Relaxed structures from a DFT study of the etch step (*Si)2(*SiCl)GeCl + HCl(g) → (*Si)2GeCl2 + *SiHCl (HCl breaking the Ge-Si dimer bond; Ge in place of the reacting Si atom) on Si(100)-(2×1), with one Cl on each dimer atom

They can include metastable forms and reference structures, such as a clean host or a free molecule. Learned potentials proposed many of the starting structures, and made any amorphous part.

A slab (Cl9GeH17Si55), relaxed in r2SCAN+rVV10 with the first 32 atoms held:
82
Lattice="10.8715 0 0 0 10.8715 0 0 0 27.5" pbc="T T F"
H 0.805 0.805 6.004
H 6.24 0.804 6
H 1.913 1.913 6.004
H 7.35 1.914 6
H 3.523 3.523 6.004
H 8.958 3.522 6
H 4.63 4.63 6.004
H 10.068 4.632 6
H 0.804 6.24 6
H 6.241 6.241 6.004
H 1.914 7.35 6
H 7.348 7.348 6.004
H 3.522 8.958 6
H 8.959 8.959 6.004
H 4.632 10.068 6
H 10.066 10.066 6.004
Si 0 0 6.927
Si 5.436 0 6.927
Si 2.718 2.718 6.927
Si 8.154 2.718 6.927
Si 0 5.436 6.927
Si 5.436 5.436 6.927
Si 2.718 8.154 6.927
Si 8.154 8.154 6.927
Si 4.077 1.359 8.286
Si 9.513 1.359 8.286
Si 1.359 4.077 8.286
Si 6.795 4.077 8.286
Si 4.077 6.795 8.286
Si 9.513 6.795 8.286
Si 1.359 9.513 8.286
Si 6.795 9.513 8.286
Si 8.131 0.022 9.643
Si 5.455 2.698 9.645
Si 10.852 2.739 9.642
Si 8.175 5.414 9.641
Si 2.696 5.457 9.643
Si 0.022 8.132 9.643
Si 5.415 8.174 9.642
Si 2.74 10.85 9.641
Si 1.36 1.357 10.923
Si 4.075 4.079 10.928
Si 6.797 6.794 10.923
Si 9.512 9.513 10.922
Si 6.793 1.36 11.078
Si 9.511 4.076 11.072
Si 1.359 6.794 11.078
Si 4.078 9.513 11.072
Si -0.001 0 12.245
Si 2.715 2.716 12.248
Si 5.438 5.438 12.249
Si 8.153 8.155 12.245
Si 8.156 2.719 12.472
Si 10.863 5.438 12.47
Si 2.715 8.161 12.47
Si 5.435 10.869 12.472
Si 9.573 1.29 13.725
Si 4.008 1.415 13.727
Si 1.388 3.989 13.716
Si 6.738 4.145 13.727
Si 4.163 6.764 13.717
Si 9.445 6.862 13.727
Si 6.864 9.451 13.725
Si 1.291 9.58 13.726
Si 2.212 0.499 14.947
Si 0.492 2.201 14.947
Si 4.974 3.179 14.948
Ge 3.235 4.916 14.926
Si 7.653 5.942 14.946
Si 5.95 7.663 14.948
Si 10.369 8.657 14.941
Si 8.657 10.367 14.939
Cl 2.711 0.012 16.877
Cl 0.01 2.71 16.879
Cl 5.454 2.693 16.882
Cl 8.15 5.441 16.877
Cl 5.444 8.155 16.877
Cl 10.865 8.16 16.872
Cl 8.162 10.865 16.872
Cl 2.715 5.453 16.975
H 2.78 3.573 18.572
Cl 2.764 2.794 19.596

A slab (Cl9GeH17Si55), relaxed in r2SCAN+rVV10 with the first 32 atoms held:
82
Lattice="10.8715 0 0 0 10.8715 0 0 0 27.5" pbc="T T F"
H 0.805 0.805 6.004
H 6.24 0.804 6
H 1.913 1.913 6.004
H 7.35 1.914 6
H 3.523 3.523 6.004
H 8.958 3.522 6
H 4.63 4.63 6.004
H 10.068 4.632 6
H 0.804 6.24 6
H 6.241 6.241 6.004
H 1.914 7.35 6
H 7.348 7.348 6.004
H 3.522 8.958 6
H 8.959 8.959 6.004
H 4.632 10.068 6
H 10.066 10.066 6.004
Si 0 0 6.927
Si 5.436 0 6.927
Si 2.718 2.718 6.927
Si 8.154 2.718 6.927
Si 0 5.436 6.927
Si 5.436 5.436 6.927
Si 2.718 8.154 6.927
Si 8.154 8.154 6.927
Si 4.077 1.359 8.286
Si 9.513 1.359 8.286
Si 1.359 4.077 8.286
Si 6.795 4.077 8.286
Si 4.077 6.795 8.286
Si 9.513 6.795 8.286
Si 1.359 9.513 8.286
Si 6.795 9.513 8.286
Si 8.131 0.022 9.643
Si 5.455 2.698 9.645
Si 10.852 2.739 9.642
Si 8.175 5.414 9.641
Si 2.697 5.457 9.643
Si 0.022 8.131 9.643
Si 5.415 8.173 9.642
Si 2.74 10.85 9.641
Si 1.36 1.357 10.922
Si 4.074 4.079 10.928
Si 6.796 6.793 10.924
Si 9.512 9.512 10.921
Si 6.794 1.36 11.078
Si 9.512 4.076 11.073
Si 1.36 6.793 11.078
Si 4.078 9.514 11.072
Si 10.87 0 12.243
Si 2.715 2.715 12.248
Si 8.154 8.154 12.245
Si 5.436 5.437 12.25
Si 8.156 2.719 12.472
Si 10.865 5.437 12.471
Si 2.716 8.161 12.47
Si 5.435 10.869 12.472
Si 9.574 1.289 13.724
Si 4.009 1.416 13.726
Si 1.391 3.99 13.718
Si 6.738 4.144 13.728
Si 4.163 6.765 13.719
Si 9.447 6.862 13.727
Si 6.866 9.453 13.725
Si 1.292 9.581 13.723
Si 2.213 0.5 14.945
Si 0.492 2.201 14.947
Si 4.974 3.179 14.949
Ge 3.236 4.918 14.931
Si 7.654 5.942 14.946
Si 5.953 7.663 14.945
Si 10.371 8.657 14.94
Si 8.66 10.366 14.94
Cl 5.467 2.681 16.877
Cl 10.866 2.703 16.877
Cl 8.149 5.447 16.879
Cl 0.002 8.168 16.873
Cl 5.44 8.152 16.876
Cl 2.706 10.858 16.872
Cl 8.164 10.856 16.875
Cl 2.7 5.398 16.987
H 2.831 7.506 18.358
Cl 2.752 8.162 19.46

A slab (Cl9GeH17Si55), relaxed in r2SCAN+rVV10 with the first 32 atoms held:
82
Lattice="10.8715 0 0 0 10.8715 0 0 0 27.5" pbc="T T F"
H 0.805 0.805 6.004
H 6.24 0.804 6
H 1.913 1.913 6.004
H 7.35 1.914 6
H 3.523 3.523 6.004
H 8.958 3.522 6
H 4.63 4.63 6.004
H 10.068 4.632 6
H 0.804 6.24 6
H 6.241 6.241 6.004
H 7.348 7.348 6.004
H 1.914 7.35 6
H 3.522 8.958 6
H 8.959 8.959 6.004
H 4.632 10.068 6
H 10.066 10.066 6.004
Si 0 0 6.927
Si 5.436 0 6.927
Si 2.718 2.718 6.927
Si 8.154 2.718 6.927
Si 0 5.436 6.927
Si 5.436 5.436 6.927
Si 2.718 8.154 6.927
Si 8.154 8.154 6.927
Si 4.077 1.359 8.286
Si 9.513 1.359 8.286
Si 1.359 4.077 8.286
Si 6.795 4.077 8.286
Si 4.077 6.795 8.286
Si 9.513 6.795 8.286
Si 1.359 9.513 8.286
Si 6.795 9.513 8.286
Si 8.138 0.017 9.641
Si 5.456 2.698 9.643
Si 10.865 2.743 9.641
Si 8.165 5.426 9.637
Si 5.412 8.161 9.64
Si 2.728 10.86 9.637
Si 2.695 5.459 9.654
Si 0.025 8.128 9.65
Si 1.371 1.373 10.944
Si 4.077 4.076 10.937
Si 6.78 6.783 10.943
Si 9.514 9.509 10.929
Si 9.543 4.114 11.041
Si 4.041 9.484 11.041
Si 6.797 1.357 11.066
Si 1.359 6.794 11.101
Si 0.01 0 12.248
Si 8.151 8.143 12.25
Si 2.743 2.726 12.289
Si 5.43 5.409 12.289
Si 8.207 2.744 12.397
Si 5.41 10.818 12.398
Si 10.858 5.459 12.508
Si 2.695 8.166 12.507
Si 4.018 1.317 13.687
Si 9.58 1.33 13.675
Si 1.382 3.979 13.75
Si 6.837 4.133 13.688
Si 4.174 6.769 13.749
Si 6.821 9.444 13.678
Si 9.444 6.912 13.784
Si 1.241 9.578 13.782
Si 5.251 2.903 14.864
H 4.204 3.961 14.867
Si 8.543 10.481 14.852
Si 2.207 0.489 14.964
Si 0.481 2.19 14.967
Si 7.662 5.945 14.967
Si 5.961 7.671 14.97
Si 10.225 8.798 14.996
Ge 2.761 5.391 15.133
Cl 1.315 6.839 15.888
Cl 7.984 0.169 16.746
Cl 5.7 2.454 16.795
Cl 2.72 0.006 16.896
Cl 10.844 2.7 16.891
Cl 8.142 5.431 16.899
Cl 5.444 8.175 16.893
Cl 3.356 4.795 17.135
Cl 10.289 8.731 17.067
